Relaxed point defects in ZrTi5C3 (C2/m)

Each is one defect in a periodic cell, named by the atoms that it adds and removes. Nearby atoms may have rearranged, and its site needn't be the most stable one. Unless it was free, the lattice is the bulk crystal's, which may come from another functional.

Fe in place of one Zr atom (C24FeTi40Zr7), relaxed in PBEsol:
72
Lattice="3.4759 7.0184 -7.1664 -6.9519 0 14.3327 2.7368 0 14.3294" pbc="T T T"
Ti 2.846 5.6 -2.465
C -0.055 0 0.178
C 1.023 3.538 1.2
Fe -0.001 0 2.139
Ti 2.125 4.927 2.343
Ti -0.599 3.589 2.637
C -1.533 0 3.423
C 3.097 3.508 3.577
Ti -0.63 1.418 4.701
C -0.806 3.517 4.797
Ti 4.12 4.915 4.811
Ti -0.757 5.618 4.836
Zr 1.422 3.562 4.99
C 0.33 0 5.948
Ti -0.819 3.515 6.949
Ti 1.369 1.405 7.152
C 1.355 3.516 7.178
Ti 1.365 5.627 7.18
Ti -1.293 0 7.36
Ti 3.541 3.488 7.381
C -2.453 3.48 8.367
Zr -3.539 0 9.335
Zr 1.322 3.557 9.364
Ti 3.621 5.602 9.428
C -1.303 0 9.535
Ti -1.351 2.092 9.509
C 3.548 3.508 9.542
Ti -1.494 4.918 9.57
Ti 0.775 0 9.801
Ti -4.074 3.429 9.804
C -0.379 3.51 10.743
Ti -1.511 0 11.718
Ti 3.349 3.536 11.7
C 0.573 0 11.959
Ti -4.233 1.4 12.002
Ti 0.644 2.103 11.978
C -4.281 3.501 11.963
Ti 0.617 4.92 11.982
Zr -2.054 3.457 12.157
C 1.711 3.513 13.138
C -3.178 0 13.178
Ti 0.531 0 14.107
Ti -4.295 3.503 14.115
Ti -2.111 1.391 14.346
C -2.121 3.502 14.345
Ti 2.744 4.922 14.303
Ti -2.106 5.613 14.318
Ti 2.677 2.113 14.43
Ti 0.065 3.53 14.547
Ti -4.846 0 14.632
C -1.071 0 15.575
Zr -2.154 3.461 16.53
Ti 0.145 1.417 16.595
C -4.954 0 16.742
Ti -4.97 2.101 16.736
C 0.072 3.51 16.708
Ti -0.032 5.612 16.706
Ti -2.807 0 16.921
Ti -4.988 0 18.87
Ti -0.127 3.482 18.866
C -2.881 0 19.081
Ti -2.859 2.098 19.148
Zr -0.598 0 19.186
C -1.765 3.505 20.305
Ti -2.896 0 21.237
C -0.717 0 21.427
Ti -0.732 2.097 21.469
Ti -0.799 4.906 21.596
C -4.546 0 22.677
Ti -3.508 1.406 23.872
C -2.504 0 25.1
Zr -4.151 0 26.593

Fe in place of one Ti atom (C24FeTi39Zr8), relaxed in PBEsol:
72
Lattice="3.4759 7.0184 -7.1664 -6.9519 0 14.3327 2.7368 0 14.3294" pbc="T T T"
Ti 2.745 5.667 -2.363
Ti 0.017 2.109 -0.022
C 1.036 3.51 1.188
Zr -0.023 0.074 2.21
Zr -0.054 7.011 2.202
Ti 2.086 4.914 2.364
C 2.165 7.015 2.383
Ti -0.598 3.443 2.622
C -1.712 0.065 3.61
C 3.103 3.519 3.581
C -1.735 6.997 3.6
Ti 1.966 7.017 4.541
Fe -0.766 1.365 4.824
C -0.822 3.361 4.789
Ti 4.085 4.914 4.827
Ti -0.724 5.515 4.807
C 4.034 7.017 4.788
Zr 1.397 3.367 4.954
C 0.291 0.091 5.928
C 0.329 6.995 5.962
Ti -0.822 3.436 6.943
C 1.361 3.506 7.147
Ti 1.377 5.606 7.143
Ti 1.367 1.403 7.187
Ti -3.474 4.908 7.181
C -3.465 7.014 7.176
Ti -1.315 0.052 7.386
Ti 3.543 3.501 7.388
Ti -1.294 6.994 7.38
C -2.439 3.508 8.367
C 2.413 7.009 8.353
Zr 1.317 3.521 9.345
Ti -1.378 2.101 9.538
C 3.538 3.526 9.546
Ti -1.375 4.928 9.517
Ti 3.513 5.638 9.555
Ti 0.757 0 9.79
Ti -4.082 3.516 9.797
Ti 0.788 7.012 9.791
C -0.368 3.52 10.75
Ti 3.342 3.526 11.703
Ti -4.216 1.4 11.984
Ti 0.636 2.104 11.973
C -4.285 3.532 11.95
Ti 0.639 4.928 11.975
Zr -2.064 3.521 12.138
C 1.705 3.516 13.133
Ti 0.571 0.007 14.114
Ti -4.282 3.534 14.1
Ti -2.111 1.405 14.335
C -2.097 3.534 14.328
Ti 2.733 4.92 14.333
Ti -2.152 5.654 14.277
Ti 0.076 3.512 14.555
C -1.082 7.006 15.527
Zr -2.148 3.533 16.522
Ti -4.765 2.107 16.617
C -4.748 0.014 16.696
Ti -0.012 1.417 16.677
C 0.077 3.51 16.717
Ti 0.007 5.606 16.688
Ti -4.974 0.047 18.859
Ti -0.144 3.448 18.88
C -2.903 0.005 19.113
Ti -2.836 2.101 19.132
Zr -0.673 0.061 19.324
Zr -0.693 6.992 19.31
C -1.774 3.51 20.306
Ti -2.929 0.004 21.269
C -0.754 0.013 21.508
Ti -0.785 2.114 21.543
Ti -3.486 1.409 23.854

Fe in place of one C atom (C23FeTi40Zr8), relaxed in PBEsol:
72
Lattice="3.4759 7.0184 -7.1664 -6.9519 0 14.3327 2.7368 0 14.3294" pbc="T T T"
Ti 2.574 5.541 -2.505
C -0.004 0 0.02
Ti -0.003 2.109 0.011
C 1.039 3.516 1.193
Zr -0.012 0 2.223
Ti 2.07 4.912 2.409
Ti -0.609 3.52 2.622
C 3.097 3.492 3.596
Ti -0.902 1.477 4.662
C -0.817 3.536 4.791
Ti 4.079 4.912 4.834
Ti -0.706 5.609 4.821
Zr 1.399 3.359 4.982
Fe 0.332 0 5.903
Ti -0.807 3.466 6.944
Ti 1.37 5.605 7.144
C 1.369 3.512 7.166
Ti -3.479 4.909 7.177
Ti 1.459 1.426 7.289
Ti -1.354 0 7.448
Ti 3.547 3.49 7.393
C -2.437 3.502 8.359
Zr -3.536 0 9.374
Zr 1.317 3.497 9.362
C 3.54 3.504 9.546
Ti -1.32 4.913 9.462
Ti 3.442 5.599 9.469
C -1.319 0 9.592
Ti -1.406 2.107 9.576
Ti 0.751 0 9.819
Ti -4.085 3.499 9.788
C -5.203 0 10.792
C -0.379 3.526 10.763
Ti -1.509 0 11.725
Ti 3.326 3.487 11.705
Ti 0.692 4.918 11.948
C 0.56 0 11.967
Ti -4.182 1.41 11.988
Ti 0.603 2.106 12
C -4.293 3.483 11.958
Zr -2.077 3.66 12.149
C -3.133 0 13.144
C 1.701 3.5 13.144
Ti 0.569 0 14.104
Ti -4.283 3.552 14.11
Ti -2.106 1.413 14.311
C -2.107 3.507 14.332
Ti 2.705 4.909 14.351
Ti -4.776 0 14.531
Ti -2.017 5.593 14.455
Ti 0.071 3.528 14.56
C -1.075 0 15.477
Zr -2.159 3.522 16.529
C -4.725 0 16.646
Ti -0.034 1.419 16.635
Ti -4.796 2.105 16.628
C 0.064 3.514 16.712
Ti 0.03 5.606 16.721
Ti -2.668 0 16.922
C 0.919 0 17.804
Ti -4.868 0 18.774
Ti -0.15 3.531 18.871
C -2.85 0 19.081
Ti -2.783 2.1 19.115
Zr -0.663 0 19.326
C -1.775 3.518 20.311
Ti -2.924 0 21.264
C -0.779 0 21.519
Ti -0.771 2.109 21.518
C -4.494 0 22.776
Ti -3.446 1.412 23.888
Zr -4.172 0 26.488
